Relaxed structures from a DFT study of Ni at the coincidence interface of Mo(001) with TiN(001)

They can include metastable forms and reference structures, such as a clean host or a free molecule. Learned potentials proposed many of the starting structures, and made any amorphous part.

A periodic cell (Mo73N36NiTi36), relaxed in r2SCAN with the first 26 atoms held:
146
Lattice="6.3013 6.3013 0 -6.3013 6.3013 0 -0.3913 -0.3913 23.6406" pbc="T T T"
Ti 0.128 2.231 19.224
N -2.032 6.373 19.151
Ti 2.118 4.221 19.257
N -4.114 4.291 19.339
Ti 0.077 6.375 19.267
Ti -2.03 8.482 19.267
Ti 2.101 8.51 19.252
Ti 0.106 10.506 19.252
Ti -2.035 4.213 19.351
N 0.045 4.298 19.352
N 4.235 4.281 19.358
N 2.178 6.338 19.358
Ti -4.191 6.37 19.351
Ti 4.269 6.372 19.354
N 0.043 8.448 19.354
N -4.107 8.45 19.352
N 0.029 0.049 19.465
N -2.054 2.132 19.465
Mo -3.588 4.816 21.495
Mo -0.289 4.812 21.5
Mo 2.977 5.08 21.509
Mo -3.592 8.115 21.5
Mo -0.277 8.128 21.508
Mo -0.518 1.585 21.584
Mo 3.044 7.966 21.555
Mo -0.438 11.449 21.555
Mo 0.068 2.171 0.99
Mo -3.088 5.319 0.983
Mo 0.055 5.321 0.978
Mo 3.194 5.297 0.984
Mo -3.082 8.46 0.98
Mo 0.048 8.453 0.978
Mo 3.191 8.469 1.001
Mo 0.064 11.596 1
Mo -1.521 3.745 2.535
Mo 1.635 3.738 2.527
Mo -4.661 6.883 2.535
Mo -1.518 6.887 2.518
Mo 1.624 6.884 2.537
Mo -1.52 10.029 2.536
Mo 1.631 10.035 2.545
Mo 4.779 6.883 2.583
Mo 0.058 2.163 4.107
Mo -3.094 5.31 4.144
Mo 0.056 5.322 4.135
Mo 3.205 5.309 4.144
Mo -3.084 8.461 4.136
Mo 0.055 8.461 4.149
Mo 3.196 8.462 4.144
Mo 0.057 11.6 4.144
Mo -1.529 3.745 5.683
Mo 1.642 3.746 5.679
Mo -4.661 6.875 5.681
Mo -1.523 6.882 5.71
Mo 1.638 6.881 5.712
Mo 4.769 6.873 5.698
Mo -1.524 10.042 5.713
Mo 1.635 10.039 5.715
Mo 0.058 2.161 7.146
Mo -3.092 5.312 7.308
Mo 0.057 5.334 7.303
Mo 3.208 5.309 7.304
Mo -3.071 8.462 7.302
Mo 0.054 8.459 7.262
Mo 3.185 8.461 7.303
Mo 0.057 11.589 7.304
Mo -1.337 3.556 8.774
Mo 1.454 3.559 8.771
Mo -4.849 7.065 8.77
Mo 4.962 7.065 8.775
Mo -1.617 6.789 8.885
Mo 1.732 6.784 8.881
Mo -1.621 10.135 8.883
Mo 1.735 10.137 8.878
Mo 0.062 8.466 9.978
Mo 0.062 5.689 10.631
Mo -2.73 8.465 10.62
Mo 2.831 8.459 10.629
Mo 0.057 11.237 10.628
Ni 0.082 2.17 10.864
Mo -2.196 4.407 10.98
Mo 2.305 4.415 10.984
Mo -4 6.207 10.981
Mo 4.11 6.212 10.989
Ti 0.061 8.464 12.543
N 0.059 6.353 12.822
N -2.052 8.463 12.818
N 2.168 8.46 12.836
N 0.056 10.572 12.837
N 0.056 2.158 12.871
Ti 0.058 0.119 12.972
Ti -1.984 2.161 12.972
Ti 2.1 2.163 12.977
Ti -4.206 4.198 13.006
Ti 0.059 4.202 12.977
N -2.043 4.262 13
N 2.16 4.263 13.01
N -4.143 6.361 13
Ti -1.98 6.425 12.992
Ti 2.099 6.424 13.008
N 4.259 6.362 13.013
Ti -1.98 10.502 13.006
Ti -2.037 4.254 15.039
Ti -4.15 6.366 15.04
N -2.045 6.359 15.034
Ti 0.06 6.386 15.037
Ti -2.017 8.465 15.037
N 0.06 8.464 15.035
N -2.052 2.161 15.082
Ti 0.057 2.16 15.132
N -4.14 4.265 15.063
N 0.056 4.273 15.069
Ti 2.152 4.254 15.058
N 4.259 4.266 15.065
N -6.243 6.352 15.082
N 2.163 6.362 15.065
Ti 4.267 6.369 15.058
N -4.131 8.46 15.069
Ti 2.136 8.464 15.061
Ti 0.058 10.54 15.061
Ti 0.042 0.055 17.239
Ti -2.048 2.144 17.239
N 0.057 2.161 17.189
Ti -4.126 4.279 17.172
N -2.045 4.25 17.204
Ti 0.039 4.284 17.19
N 2.159 4.263 17.182
Ti 4.261 4.287 17.191
N -4.155 6.36 17.205
Ti -2.049 6.356 17.18
N 0.066 6.366 17.178
Ti 2.183 6.364 17.19
N 4.262 6.366 17.224
Ti -4.122 8.443 17.19
N -2.039 8.471 17.178
Ti 0.046 8.45 17.202
N 2.159 8.464 17.181
N 0.06 10.563 17.18
Mo 1.241 3.344 22.994
Mo -1.91 3.367 23.032
Mo -5.039 6.496 23.031
Mo -1.913 6.492 22.952
Mo 1.223 6.497 22.994
Mo -1.908 9.629 22.994
Mo 1.232 9.637 23.005
Mo 4.384 6.488 23.182

A slab (Mo74N36NiTi36), relaxed in r2SCAN with the first 26 atoms held:
147
Lattice="6.3013 6.3013 0 -6.3013 6.3013 0 0 0 35.49" pbc="T T F"
Ti 0.128 2.231 12.841
N -2.032 6.373 12.768
Ti 2.118 4.221 12.874
Ti 0.077 6.375 12.884
Ti -2.03 8.482 12.884
Ti 2.101 8.51 12.869
Ti 0.106 10.506 12.869
Ti -2.035 4.213 12.968
N -4.114 4.291 12.956
N 0.045 4.298 12.969
N 4.235 4.281 12.975
N 2.178 6.338 12.975
Ti -4.191 6.37 12.968
Ti 4.269 6.372 12.971
N 0.043 8.448 12.971
N -4.107 8.45 12.969
N 0.029 0.049 13.082
N -2.054 2.132 13.082
Mo -3.588 4.816 15.112
Mo -0.289 4.812 15.117
Mo 2.977 5.08 15.126
Mo -3.592 8.115 15.117
Mo -0.277 8.128 15.126
Mo -0.518 1.585 15.201
Mo 3.044 7.966 15.172
Mo -0.438 11.449 15.172
N 0.052 2.156 6.526
N -2.043 4.259 6.495
N 2.16 4.264 6.509
N -4.146 6.362 6.495
N 0.057 6.362 6.499
N 4.258 6.362 6.512
N -2.044 8.463 6.498
N 2.162 8.458 6.517
N 0.053 10.567 6.518
Ti 0.056 0.06 6.684
Ti -2.045 2.161 6.684
Ti 2.158 2.158 6.675
Ti -4.143 4.263 6.677
Ti 0.055 4.262 6.675
Ti 4.256 4.261 6.679
Ti -2.044 6.361 6.652
Ti 2.158 6.36 6.679
Ti 0.056 8.46 6.673
N -2.045 6.361 8.646
N 0.056 0.061 8.691
N -2.043 2.16 8.691
Ti 0.06 2.164 8.718
N 2.158 2.157 8.674
N -4.142 4.264 8.68
Ti -2.045 4.257 8.668
N 0.053 4.263 8.674
Ti 2.15 4.254 8.69
N 4.259 4.261 8.679
Ti -4.149 6.361 8.668
Ti 0.061 6.362 8.677
N 2.158 6.363 8.679
Ti 4.259 6.363 8.691
Ti -2.043 8.465 8.676
N 0.055 8.46 8.669
Ti 2.152 8.468 8.702
Ti 0.063 10.557 8.701
Ti 0.039 0.058 10.831
Ti -2.046 2.144 10.833
N 0.057 2.162 10.809
N -2.043 4.249 10.832
Ti -4.121 4.285 10.79
Ti 0.038 4.279 10.782
N 2.155 4.259 10.808
Ti 4.254 4.294 10.809
Ti -2.057 6.348 10.799
N -4.156 6.362 10.831
N 0.064 6.363 10.81
Ti 2.19 6.358 10.807
Ti -4.126 8.443 10.781
N -2.042 8.47 10.811
Ti 0.046 8.452 10.769
N 2.159 8.463 10.813
N 0.058 10.563 10.813
N 4.263 6.367 10.853
Mo 1.242 3.348 16.612
Mo -1.909 3.366 16.649
Mo -1.913 6.491 16.562
Mo 1.224 6.499 16.61
Mo -1.907 9.628 16.607
Mo 1.232 9.638 16.624
Mo -5.04 6.497 16.651
Mo 4.383 6.488 16.805
Mo -3.481 4.926 18.234
Mo -0.338 4.932 18.23
Mo 2.801 4.908 18.234
Mo -3.475 8.069 18.232
Mo -0.343 8.063 18.228
Mo 2.795 8.08 18.248
Mo -0.327 11.203 18.25
Mo -0.325 1.78 18.258
Mo 1.239 3.345 19.792
Mo -1.912 3.354 19.797
Mo -5.055 6.494 19.799
Mo -1.912 6.498 19.768
Mo 1.231 6.493 19.791
Mo -1.915 9.639 19.782
Mo 1.237 9.645 19.806
Mo 4.389 6.495 19.854
Mo -0.336 1.77 21.396
Mo -3.486 4.92 21.381
Mo -0.337 4.921 21.384
Mo 2.812 4.917 21.388
Mo -3.486 8.069 21.386
Mo -0.341 8.069 21.377
Mo 2.813 8.071 21.387
Mo -0.336 11.219 21.39
Mo -1.911 3.343 22.945
Mo 1.238 3.349 22.943
Mo -5.065 6.495 22.946
Mo -1.911 6.494 22.947
Mo -1.915 9.645 22.94
Mo 1.239 6.5 22.962
Mo 4.387 6.494 22.974
Mo 1.238 9.644 22.977
Mo -0.355 1.769 24.535
Mo -3.485 4.908 24.527
Mo -0.349 4.93 24.535
Mo 2.821 4.926 24.534
Mo -3.465 8.067 24.535
Mo -0.335 8.075 24.522
Mo 2.809 8.076 24.523
Mo -0.339 11.206 24.528
Mo -1.934 3.342 26.123
Mo 1.239 3.361 26.074
Mo -5.063 6.484 26.071
Mo -1.903 6.515 26.146
Mo 1.237 6.502 26.115
Mo -1.891 9.642 26.12
Mo 4.378 6.514 26.152
Mo 1.238 9.626 26.179
Mo -0.371 4.844 27.62
Mo 2.84 4.834 27.62
Mo -3.524 4.998 27.584
Mo -0.424 8.086 27.569
Mo 2.887 8.085 27.566
Mo -0.292 11.308 27.585
Mo -0.259 1.78 27.663
Mo -3.56 8.073 27.66
Ni 1.236 6.428 28.637
Mo 1.232 3.455 28.971
Mo -5.06 6.546 28.983

A slab (Mo73N36NiTi36), relaxed in r2SCAN with the first 26 atoms held:
146
Lattice="6.3013 6.3013 0 -6.3013 6.3013 0 0 0 35.49" pbc="T T F"
Ti 0.128 2.231 12.841
N -2.032 6.373 12.768
Ti 2.118 4.221 12.874
Ti 0.077 6.375 12.884
Ti -2.03 8.482 12.884
Ti 2.101 8.51 12.869
Ti 0.106 10.506 12.869
Ti -2.035 4.213 12.968
N -4.114 4.291 12.956
N 0.045 4.298 12.969
N 4.235 4.281 12.975
N 2.178 6.338 12.975
Ti -4.191 6.37 12.968
Ti 4.269 6.372 12.971
N 0.043 8.448 12.971
N -4.107 8.45 12.969
N 0.029 0.049 13.082
N -2.054 2.132 13.082
Mo -3.588 4.816 15.112
Mo -0.289 4.812 15.117
Mo 2.977 5.08 15.126
Mo -3.592 8.115 15.117
Mo -0.277 8.128 15.126
Mo -0.518 1.585 15.201
Mo 3.044 7.966 15.172
Mo -0.438 11.449 15.172
N 0.052 2.156 6.526
N -2.043 4.259 6.495
N 2.16 4.264 6.509
N -4.146 6.362 6.495
N 0.057 6.362 6.499
N 4.258 6.362 6.512
N -2.044 8.463 6.499
N 2.162 8.458 6.517
N 0.053 10.567 6.518
Ti 0.056 0.06 6.685
Ti -2.044 2.161 6.684
Ti 2.158 2.158 6.675
Ti -4.143 4.263 6.677
Ti 0.055 4.262 6.675
Ti 4.256 4.261 6.679
Ti -2.044 6.361 6.653
Ti 2.158 6.36 6.679
Ti 0.056 8.46 6.673
N -2.045 6.361 8.646
N 0.056 0.06 8.691
N -2.043 2.16 8.691
Ti 0.06 2.164 8.718
N 2.158 2.157 8.674
N -4.142 4.264 8.68
Ti -2.045 4.257 8.668
N 0.053 4.262 8.674
Ti 2.15 4.254 8.69
N 4.259 4.261 8.679
Ti -4.149 6.361 8.669
Ti 0.061 6.362 8.677
N 2.157 6.363 8.679
Ti 4.259 6.363 8.692
Ti -2.043 8.465 8.676
N 0.055 8.46 8.669
Ti 2.152 8.468 8.702
Ti 0.063 10.557 8.701
Ti 0.039 0.058 10.83
Ti -2.046 2.143 10.833
N 0.057 2.162 10.809
N -2.043 4.249 10.832
Ti -4.121 4.285 10.791
Ti 0.038 4.279 10.782
N 2.156 4.259 10.808
Ti 4.254 4.294 10.808
Ti -2.057 6.348 10.798
N -4.156 6.362 10.831
N 0.064 6.363 10.81
Ti 2.19 6.358 10.807
Ti -4.126 8.443 10.782
N -2.042 8.471 10.811
Ti 0.046 8.452 10.77
N 2.158 8.463 10.813
N 0.058 10.563 10.813
N 4.263 6.367 10.853
Mo 1.242 3.346 16.613
Mo -1.914 6.491 16.563
Mo 1.224 6.498 16.613
Mo -1.906 9.628 16.611
Mo 1.232 9.637 16.625
Mo -1.909 3.365 16.653
Mo -5.04 6.496 16.652
Mo 4.383 6.486 16.806
Mo -3.48 4.924 18.233
Mo -0.337 4.929 18.23
Mo 2.803 4.905 18.235
Mo -3.475 8.067 18.23
Mo -0.343 8.06 18.228
Mo 2.796 8.077 18.248
Mo -0.326 11.2 18.249
Mo -0.324 1.778 18.258
Mo -1.911 3.35 19.804
Mo 1.24 3.343 19.793
Mo -5.054 6.492 19.803
Mo -1.91 6.493 19.77
Mo 1.232 6.49 19.794
Mo -1.915 9.634 19.789
Mo 1.238 9.642 19.81
Mo 4.39 6.491 19.855
Mo -0.336 1.768 21.392
Mo -3.487 4.917 21.379
Mo -0.336 4.919 21.381
Mo 2.812 4.916 21.386
Mo -3.484 8.068 21.382
Mo -0.339 8.065 21.376
Mo 2.814 8.067 21.384
Mo -0.335 11.216 21.387
Mo 1.239 3.343 22.937
Mo -1.912 6.493 22.945
Mo -1.913 3.341 22.956
Mo -5.064 6.487 22.959
Mo 1.24 6.497 22.971
Mo 4.388 6.493 22.974
Mo -1.911 9.644 22.952
Mo 1.239 9.64 22.982
Mo -0.348 1.762 24.532
Mo -3.49 4.903 24.521
Mo -0.343 4.933 24.53
Mo 2.819 4.931 24.529
Mo -3.473 8.061 24.532
Mo -0.328 8.072 24.523
Mo 2.804 8.074 24.52
Mo -0.332 11.204 24.522
Mo -1.929 3.339 26.124
Mo 1.239 3.342 26.066
Mo -5.062 6.471 26.107
Mo -1.915 6.476 26.129
Mo 4.389 6.478 26.144
Mo -1.893 9.64 26.122
Mo 1.239 6.516 26.164
Mo 1.241 9.666 26.203
Mo -0.528 7.984 27.546
Mo 2.966 8.01 27.532
Mo -0.341 1.859 27.62
Mo 2.735 4.833 27.597
Mo -3.448 4.939 27.567
Mo -0.259 4.855 27.596
Mo -3.468 8.157 27.622
Mo -0.367 11.238 27.564
Ni -5.057 6.536 28.649
Mo 1.239 3.258 28.972

A slab (Mo73N36NiTi36), relaxed in r2SCAN with the first 26 atoms held:
146
Lattice="6.3013 6.3013 0 -6.3013 6.3013 0 0 0 35.49" pbc="T T F"
Ti 0.128 2.231 12.841
N -2.032 6.373 12.768
Ti 2.118 4.221 12.874
Ti 0.077 6.375 12.884
Ti -2.03 8.482 12.884
Ti 2.101 8.51 12.869
Ti 0.106 10.506 12.869
Ti -2.035 4.213 12.968
N -4.114 4.291 12.956
N 0.045 4.298 12.969
N 4.235 4.281 12.975
N 2.178 6.338 12.975
Ti -4.191 6.37 12.968
Ti 4.269 6.372 12.971
N 0.043 8.448 12.971
N -4.107 8.45 12.969
N 0.029 0.049 13.082
N -2.054 2.132 13.082
Mo -3.588 4.816 15.112
Mo -0.289 4.812 15.117
Mo 2.977 5.08 15.126
Mo -3.592 8.115 15.117
Mo -0.277 8.128 15.126
Mo -0.518 1.585 15.201
Mo 3.044 7.966 15.172
Mo -0.438 11.449 15.172
N 0.052 2.156 6.526
N -2.043 4.259 6.495
N 2.16 4.264 6.509
N -4.146 6.362 6.495
N 0.057 6.362 6.499
N 4.258 6.362 6.512
N -2.044 8.463 6.498
N 2.162 8.458 6.517
N 0.053 10.567 6.517
Ti 0.056 0.059 6.684
Ti -2.044 2.161 6.684
Ti 2.158 2.158 6.675
Ti -4.143 4.263 6.677
Ti 0.055 4.263 6.675
Ti 4.256 4.261 6.679
Ti -2.044 6.361 6.652
Ti 2.158 6.36 6.679
Ti 0.056 8.46 6.673
N -2.045 6.361 8.646
N 0.056 0.06 8.691
N -2.043 2.16 8.691
Ti 0.06 2.164 8.718
N 2.158 2.157 8.674
N -4.142 4.264 8.68
Ti -2.045 4.257 8.668
N 0.053 4.262 8.674
Ti 2.15 4.254 8.69
N 4.259 4.261 8.679
Ti -4.149 6.361 8.668
Ti 0.061 6.362 8.676
N 2.158 6.363 8.679
Ti 4.259 6.363 8.692
Ti -2.043 8.465 8.676
N 0.055 8.46 8.669
Ti 2.152 8.468 8.702
Ti 0.062 10.557 8.701
Ti 0.04 0.058 10.831
Ti -2.046 2.143 10.833
N 0.057 2.162 10.809
N -2.043 4.249 10.832
Ti -4.121 4.285 10.79
Ti 0.038 4.279 10.782
N 2.156 4.259 10.807
Ti 4.254 4.294 10.809
Ti -2.057 6.348 10.799
N -4.156 6.362 10.831
N 0.064 6.363 10.81
Ti 2.19 6.358 10.807
Ti -4.126 8.443 10.782
N -2.042 8.47 10.81
Ti 0.047 8.452 10.769
N 2.159 8.463 10.813
N 0.058 10.563 10.813
N 4.263 6.367 10.853
Mo 1.243 3.346 16.614
Mo -1.911 6.49 16.562
Mo 1.225 6.498 16.612
Mo -1.905 9.627 16.608
Mo 1.233 9.635 16.622
Mo -1.908 3.365 16.652
Mo -5.039 6.495 16.651
Mo 4.384 6.486 16.806
Mo -3.48 4.924 18.236
Mo -0.336 4.928 18.229
Mo 2.802 4.904 18.234
Mo -3.473 8.067 18.231
Mo -0.342 8.059 18.231
Mo 2.798 8.077 18.247
Mo -0.326 11.2 18.25
Mo -0.324 1.776 18.257
Mo -1.91 3.349 19.803
Mo 1.24 3.34 19.792
Mo -5.054 6.491 19.798
Mo -1.91 6.494 19.766
Mo 1.233 6.488 19.796
Mo -1.913 9.634 19.785
Mo 1.239 9.642 19.804
Mo 4.392 6.491 19.855
Mo -0.338 1.767 21.391
Mo -3.483 4.916 21.386
Mo -0.336 4.918 21.379
Mo 2.814 4.913 21.388
Mo -3.484 8.065 21.383
Mo -0.337 8.065 21.387
Mo 2.815 8.066 21.38
Mo -0.335 11.215 21.389
Mo 1.241 3.342 22.945
Mo -5.062 6.488 22.946
Mo -1.908 6.493 22.942
Mo -1.908 9.637 22.947
Mo -1.915 3.339 22.958
Mo 1.239 6.494 22.976
Mo 4.387 6.489 22.975
Mo 1.237 9.637 22.978
Mo -0.36 1.765 24.526
Mo -3.48 4.902 24.523
Mo -0.346 4.932 24.53
Mo 2.818 4.925 24.522
Mo -3.456 8.064 24.535
Mo -0.325 8.064 24.548
Mo 2.806 8.066 24.503
Mo -0.345 11.199 24.53
Mo 1.237 3.338 26.066
Mo -5.065 6.488 26.065
Mo -1.918 6.463 26.109
Mo -1.919 9.664 26.109
Mo -1.925 3.327 26.156
Mo 1.267 6.477 26.154
Mo 4.376 6.502 26.158
Mo 1.268 9.65 26.154
Ni -0.392 8.064 27.3
Mo 2.799 8.065 27.5
Mo -0.239 1.767 27.631
Mo 2.77 4.815 27.589
Mo -0.293 4.88 27.589
Mo -3.524 5.003 27.59
Mo -0.289 11.256 27.589
Mo -3.526 8.062 27.661
Mo 1.265 3.358 28.956
Mo -5.031 6.469 28.953

A slab (Mo74N36NiTi36, net moment 0.9 μB), relaxed in r2SCAN with the first 26 atoms held:
147
Lattice="6.3013 6.3013 0 -6.3013 6.3013 0 0 0 35.49" pbc="T T F"
Ti 0.128 2.231 12.841
N -2.032 6.373 12.768
Ti 2.118 4.221 12.874
Ti 0.077 6.375 12.884
Ti -2.03 8.482 12.884
Ti 2.101 8.51 12.869
Ti 0.106 10.506 12.869
Ti -2.035 4.213 12.968
N -4.114 4.291 12.956
N 0.045 4.298 12.969
N 4.235 4.281 12.975
N 2.178 6.338 12.975
Ti -4.191 6.37 12.968
Ti 4.269 6.372 12.971
N 0.043 8.448 12.971
N -4.107 8.45 12.969
N 0.029 0.049 13.082
N -2.054 2.132 13.082
Mo -3.588 4.816 15.112
Mo -0.289 4.812 15.117
Mo 2.977 5.08 15.126
Mo -3.592 8.115 15.117
Mo -0.277 8.128 15.126
Mo -0.518 1.585 15.201
Mo 3.044 7.966 15.172
Mo -0.438 11.449 15.172
Ni 0.344 2.45 4.86
N -2.053 4.264 6.512
N -4.141 6.353 6.512
N 0.059 6.36 6.501
N 4.253 6.357 6.521
N -2.046 8.465 6.5
N 2.156 8.459 6.523
N 0.054 10.561 6.523
N 0.02 2.125 6.626
Ti 0.051 4.3 6.59
N 2.182 4.286 6.558
Ti -2.049 6.357 6.65
Ti -4.107 8.456 6.59
Ti -2.076 2.156 6.665
Ti -4.14 4.265 6.682
Ti 4.252 4.264 6.682
Ti -6.251 6.328 6.665
Ti 2.162 6.357 6.682
Ti 0.056 8.461 6.678
N -2.045 6.36 8.645
N 0.056 0.057 8.685
N -2.047 2.16 8.685
Ti 0.065 2.169 8.696
Ti 2.138 4.241 8.69
N -4.14 4.266 8.682
Ti -2.033 4.253 8.67
N 0.053 4.264 8.653
N 4.257 4.261 8.681
Ti -4.152 6.373 8.671
Ti 0.06 6.359 8.682
N 2.157 6.361 8.681
Ti 4.263 6.367 8.698
N -4.142 8.459 8.654
Ti -2.046 8.465 8.682
N 0.054 8.46 8.671
Ti 2.151 8.469 8.705
Ti 0.063 10.556 8.705
Ti 0.039 0.062 10.837
Ti -2.042 2.143 10.839
N 0.058 2.163 10.796
N -2.044 4.249 10.833
Ti -4.12 4.286 10.791
Ti 0.037 4.277 10.799
N 2.156 4.259 10.809
Ti 4.254 4.295 10.81
Ti -2.058 6.348 10.797
N -4.156 6.362 10.833
N 0.065 6.36 10.811
Ti 2.191 6.357 10.809
Ti -4.129 8.443 10.798
Ti 0.044 8.449 10.762
N -2.046 8.471 10.81
N 2.159 8.463 10.814
N 0.058 10.564 10.814
N 4.262 6.367 10.855
Mo 1.242 3.347 16.615
Mo -1.913 6.491 16.564
Mo 1.224 6.498 16.614
Mo -1.907 9.628 16.611
Mo 1.232 9.637 16.625
Mo -1.91 3.365 16.652
Mo -5.04 6.496 16.652
Mo 4.383 6.487 16.806
Mo -3.481 4.924 18.234
Mo -0.338 4.931 18.23
Mo 2.801 4.907 18.233
Mo -3.475 8.067 18.232
Mo -0.343 8.061 18.228
Mo 2.794 8.078 18.247
Mo -0.325 1.779 18.258
Mo -0.327 11.201 18.25
Mo 1.239 3.344 19.794
Mo -1.911 3.352 19.804
Mo -5.055 6.492 19.8
Mo -1.913 6.495 19.77
Mo 1.231 6.491 19.797
Mo -1.915 9.637 19.788
Mo 1.237 9.643 19.807
Mo 4.39 6.492 19.854
Mo -0.336 1.769 21.393
Mo -3.486 4.918 21.382
Mo -0.337 4.92 21.38
Mo 2.811 4.916 21.384
Mo -3.486 8.068 21.384
Mo -0.341 8.067 21.375
Mo 2.814 8.069 21.384
Mo -0.336 11.217 21.39
Mo 1.238 3.345 22.943
Mo -5.064 6.492 22.945
Mo -1.914 3.342 22.96
Mo -1.912 6.493 22.95
Mo 1.239 6.496 22.977
Mo 4.388 6.493 22.976
Mo -1.912 9.644 22.954
Mo 1.238 9.641 22.98
Mo -0.358 1.769 24.528
Mo -3.484 4.903 24.528
Mo -0.341 4.936 24.527
Mo 2.814 4.931 24.525
Mo -3.464 8.067 24.528
Mo -0.328 8.067 24.511
Mo 2.802 8.069 24.512
Mo -0.34 11.203 24.527
Mo -1.934 3.334 26.143
Mo 1.239 3.354 26.066
Mo -5.063 6.482 26.066
Mo -1.893 6.503 26.14
Mo 4.366 6.503 26.144
Mo -1.89 9.634 26.137
Mo 1.237 6.511 26.177
Mo 1.238 9.626 26.179
Mo -0.466 8.068 27.526
Mo 2.931 8.068 27.524
Mo -0.248 1.771 27.65
Mo -0.27 4.828 27.593
Mo 2.742 4.816 27.595
Mo -3.555 5.012 27.595
Mo -3.573 8.067 27.648
Mo -0.269 11.316 27.596
Mo 1.236 3.359 28.992
Mo -5.062 6.48 28.99

A slab (Mo74N36NiTi36, net moment 0.9 μB), relaxed in r2SCAN with the first 26 atoms held:
147
Lattice="6.3013 6.3013 0 -6.3013 6.3013 0 0 0 35.49" pbc="T T F"
Ti 0.128 2.231 12.841
N -2.032 6.373 12.768
Ti 2.118 4.221 12.874
Ti 0.077 6.375 12.884
Ti -2.03 8.482 12.884
Ti 2.101 8.51 12.869
Ti 0.106 10.506 12.869
Ti -2.035 4.213 12.968
N -4.114 4.291 12.956
N 0.045 4.298 12.969
N 4.235 4.281 12.975
N 2.178 6.338 12.975
Ti -4.191 6.37 12.968
Ti 4.269 6.372 12.971
N 0.043 8.448 12.971
N -4.107 8.45 12.969
N 0.029 0.049 13.082
N -2.054 2.132 13.082
Mo -3.588 4.816 15.112
Mo -0.289 4.812 15.117
Mo 2.977 5.08 15.126
Mo -3.592 8.115 15.117
Mo -0.277 8.128 15.126
Mo -0.518 1.585 15.201
Mo 3.044 7.966 15.172
Mo -0.438 11.449 15.172
Ni -1.781 3.87 4.843
N 2.159 4.261 6.51
N -4.15 6.366 6.507
N 0.061 6.368 6.512
N 4.258 6.36 6.511
N 2.151 8.449 6.539
N -2.043 8.468 6.501
N 0.048 10.564 6.52
Ti -2.044 2.109 6.58
N 0.074 2.132 6.575
N -2.073 4.301 6.586
Ti 0.094 4.262 6.599
Ti -2.048 6.398 6.645
Ti 2.155 2.154 6.679
Ti -4.176 4.266 6.66
Ti 4.257 4.258 6.684
Ti -6.24 6.361 6.687
Ti 2.152 6.362 6.675
Ti 0.058 8.457 6.678
N -2.045 6.362 8.644
N 0.056 0.06 8.692
N -2.044 2.157 8.666
Ti 0.043 2.176 8.714
N 2.155 2.157 8.677
Ti -2.039 4.246 8.652
N -4.142 4.263 8.674
N 0.054 4.261 8.653
Ti 2.146 4.252 8.697
N 4.258 4.262 8.681
Ti 0.056 6.349 8.676
Ti -4.145 6.357 8.675
N 2.157 6.362 8.676
Ti 4.259 6.364 8.7
Ti -2.042 8.469 8.679
N 0.06 8.457 8.672
Ti 2.17 8.472 8.7
Ti 0.062 10.553 8.705
Ti 0.04 0.059 10.829
N 0.056 2.161 10.81
N -2.043 4.248 10.819
Ti -4.12 4.284 10.793
Ti 0.038 4.278 10.795
N 2.154 4.26 10.807
Ti 4.252 4.297 10.799
Ti -2.057 6.348 10.801
N -4.156 6.362 10.834
N 0.065 6.362 10.812
Ti 2.189 6.359 10.804
Ti -4.126 8.442 10.783
Ti 0.046 8.45 10.771
N -2.042 8.469 10.812
N 2.16 8.463 10.814
N 0.058 10.564 10.814
Ti -2.045 2.142 10.857
N 4.263 6.37 10.852
Mo 1.242 3.347 16.615
Mo -1.913 6.491 16.565
Mo 1.224 6.499 16.614
Mo -1.907 9.628 16.611
Mo 1.232 9.637 16.626
Mo -1.909 3.366 16.652
Mo -5.04 6.496 16.652
Mo 4.383 6.486 16.806
Mo -3.48 4.924 18.234
Mo -0.338 4.93 18.229
Mo 2.801 4.906 18.233
Mo -3.475 8.068 18.232
Mo -0.343 8.061 18.228
Mo 2.795 8.078 18.247
Mo -0.325 1.779 18.258
Mo -0.327 11.201 18.25
Mo 1.239 3.344 19.793
Mo -1.911 3.352 19.804
Mo -5.055 6.492 19.8
Mo -1.912 6.495 19.77
Mo 1.231 6.491 19.797
Mo -1.915 9.637 19.789
Mo 1.238 9.644 19.807
Mo 4.39 6.492 19.854
Mo -0.336 1.769 21.393
Mo -3.486 4.918 21.382
Mo -0.337 4.92 21.38
Mo 2.812 4.916 21.384
Mo -3.486 8.068 21.384
Mo -0.341 8.067 21.375
Mo 2.814 8.069 21.384
Mo -0.336 11.217 21.39
Mo 1.238 3.345 22.943
Mo -5.064 6.492 22.945
Mo -1.914 3.342 22.96
Mo -1.912 6.493 22.95
Mo 1.239 6.496 22.977
Mo 4.388 6.493 22.976
Mo -1.912 9.644 22.954
Mo 1.238 9.641 22.98
Mo -0.358 1.769 24.528
Mo -3.484 4.903 24.528
Mo -0.342 4.936 24.527
Mo 2.814 4.931 24.525
Mo -3.464 8.067 24.528
Mo -0.328 8.067 24.511
Mo 2.802 8.069 24.512
Mo -0.34 11.203 24.527
Mo -1.934 3.334 26.143
Mo 1.239 3.354 26.066
Mo -5.063 6.481 26.066
Mo -1.893 6.503 26.14
Mo 4.366 6.503 26.144
Mo -1.89 9.633 26.137
Mo 1.237 6.511 26.177
Mo 1.238 9.626 26.179
Mo -0.467 8.068 27.526
Mo 2.931 8.068 27.524
Mo -0.247 1.771 27.649
Mo -0.27 4.828 27.593
Mo 2.743 4.816 27.595
Mo -3.555 5.012 27.595
Mo -3.573 8.067 27.648
Mo -0.269 11.316 27.596
Mo 1.236 3.359 28.992
Mo -5.062 6.479 28.99
